Relaxed crystal structures

BiPd2Te2 (P63/mmc), relaxed in r2SCAN:
{"group": "P6_3/mmc", "cell": {"a": 4.216, "c": 15.942}, "sites": [["Bi", "2c", "1/3", "2/3", 0.25], ["Pd", "4e", 0, 0, 0.1579], ["Te", "4f", "1/3", "2/3", 0.5833]]}

Pd5SnTe2 (I4/mmm), relaxed in r2SCAN:
{"group": "I4/mmm", "cell": {"a": 4.042, "c": 20.016}, "sites": [["Pd", "2a", 0, 0, 0], ["Pd", "8g", 0, 0.5, 0.0982], ["Sn", "2b", 0, 0, 0.5], ["Te", "4e", 0, 0, 0.1837]]}
